Relaxed crystal structures

SrAgAsO4 (Cmcm), relaxed in HSE06:
{"group": "Cmcm", "cell": {"a": 6.126, "b": 9.715, "c": 7.223}, "sites": [["Ag", "4c", 0, 0.3185, 0.25], ["Sr", "4a", 0, 0, 0], ["As", "4c", 0, 0.6485, 0.25], ["O", "8f", 0, 0.2513, 0.5605], ["O", "8g", 0.2223, 0.5436, 0.25]]}

SrAs2O6 (P-31m), relaxed in HSE06:
{"group": "P-31m", "cell": {"a": 4.857, "c": 5.461}, "sites": [["Sr", "1a", 0, 0, 0], ["As", "2d", "1/3", "2/3", 0.5], ["O", "6k", 0.3831, 0, 0.3116]]}

SrAs2O6 (P63/mcm), relaxed in HSE06:
{"group": "P6_3/mcm", "cell": {"a": 4.854, "c": 10.926}, "sites": [["Sr", "2a", 0, 0, 0.25], ["As", "4d", "1/3", "2/3", 0], ["O", "12k", 0.3829, 0, 0.0942]]}

Sr2GeAs2TeO12 (C2/m), relaxed in HSE06:
{"group": "C2/m", "cell": {"a": 9.946, "b": 17.193, "c": 5.457, "beta": 90.03}, "sites": [["Sr", "2a", 0, 0, 0], ["Sr", "2b", 0, 0.5, 0], ["Sr", "4e", 0.25, 0.25, 0], ["Ge", "4h", 0, 0.1621, 0.5], ["Te", "4h", 0, 0.3333, 0.5], ["As", "8j", 0.2421, 0.0813, 0.5007], ["O", "4i", 0.1888, 0, 0.3102], ["O", "8j", 0.9014, 0.0924, 0.3063], ["O", "4i", 0.6895, 0, 0.3194], ["O", "8j", 0.3998, 0.0926, 0.3081], ["O", "8j", 0.4434, 0.2508, 0.2995], ["O", "8j", 0.159, 0.1524, 0.3134], ["O", "8j", 0.1585, 0.3491, 0.3033]]}

Sr2SiAs2TeO12 (C2/m), relaxed in HSE06:
{"group": "C2/m", "cell": {"a": 9.805, "b": 16.974, "c": 5.461, "beta": 89.94}, "sites": [["Sr", "2a", 0, 0, 0], ["Sr", "2b", 0, 0.5, 0], ["Sr", "4e", 0.25, 0.25, 0], ["Si", "4h", 0, 0.1622, 0.5], ["Te", "4h", 0, 0.3311, 0.5], ["As", "8j", 0.2382, 0.0824, 0.5003], ["O", "4i", 0.1876, 0, 0.3077], ["O", "8j", 0.9096, 0.0945, 0.314], ["O", "4i", 0.6938, 0, 0.3185], ["O", "8j", 0.3978, 0.0947, 0.3064], ["O", "8j", 0.4426, 0.2555, 0.3071], ["O", "8j", 0.1519, 0.1548, 0.3201], ["O", "8j", 0.1596, 0.3485, 0.3015]]}

Sr3As2O4F4 (P21/c), relaxed in HSE06:
{"group": "P2_1/a", "cell": {"a": 5.501, "b": 5.873, "c": 14.023, "beta": 99.94}, "sites": [["Sr", "2a", 0, 0, 0], ["Sr", "4e", 0.5869, 0.0158, 0.2118], ["F", "4e", 0.2944, 0.2536, 0.1027], ["F", "4e", 0.2957, 0.75, 0.1103], ["As", "4e", 0.2159, 0.9252, 0.3897], ["O", "4e", 0.9227, 0.7808, 0.3395], ["O", "4e", 0.214, 0.1147, 0.3]]}

Sr2TaAs3O12 (P-31m), relaxed in HSE06:
{"group": "P-31m", "cell": {"a": 9.968, "c": 5.419}, "sites": [["Sr", "1a", 0, 0, 0], ["Sr", "3f", 0.5, 0, 0], ["Ta", "2d", "1/3", "2/3", 0.5], ["As", "6j", 0.1622, 0.8378, 0.5], ["O", "6k", 0.1834, 0, 0.3133], ["O", "6k", 0.6928, 0, 0.3174], ["O", "12l", 0.4847, 0.1894, 0.2996]]}

Sr2SbAs3O12 (P-31m), relaxed in HSE06:
{"group": "P-31m", "cell": {"a": 9.93, "c": 5.45}, "sites": [["Sr", "1a", 0, 0, 0], ["Sr", "3f", 0.5, 0, 0], ["Sb", "2d", "1/3", "2/3", 0.5], ["As", "6j", 0.1628, 0.8372, 0.5], ["O", "6k", 0.1848, 0, 0.3137], ["O", "6k", 0.6939, 0, 0.315], ["O", "12l", 0.4859, 0.186, 0.3015]]}

Sr2SbAs3O12 (P63/mcm), relaxed in HSE06:
{"group": "P6_3/mcm", "cell": {"a": 9.92, "c": 10.918}, "sites": [["Sr", "2a", 0, 0, 0.25], ["Sr", "6g", 0.5011, 0, 0.25], ["Sb", "4d", "1/3", "2/3", 0], ["As", "12i", 0.1628, 0.3256, 0], ["O", "12k", 0.1846, 0, 0.093], ["O", "12k", 0.694, 0, 0.0925], ["O", "24l", 0.4859, 0.1857, 0.0991]]}

Sr2SbAs3O12 (C2/m), relaxed in HSE06:
{"group": "C2/m", "cell": {"a": 9.933, "b": 17.197, "c": 7.371, "beta": 132.39}, "sites": [["Sr", "4i", 0.2524, 0, 0.5019], ["Sr", "4h", 0, 0.2488, 0.5], ["Sb", "4g", 0, 0.3333, 0], ["As", "4g", 0, 0.1627, 0], ["As", "8j", 0.2439, 0.0814, -0.0002], ["O", "4i", 0.9091, 0, 0.1868], ["O", "8j", 0.1855, 0.0923, 0.1865], ["O", "4i", 0.398, 0, 0.1848], ["O", "8j", 0.9399, 0.153, 0.1852], ["O", "8j", 0.7069, 0.0932, 0.1988], ["O", "8j", 0.4351, 0.15, 0.1985], ["O", "8j", 0.1563, 0.2428, 0.1987]]}
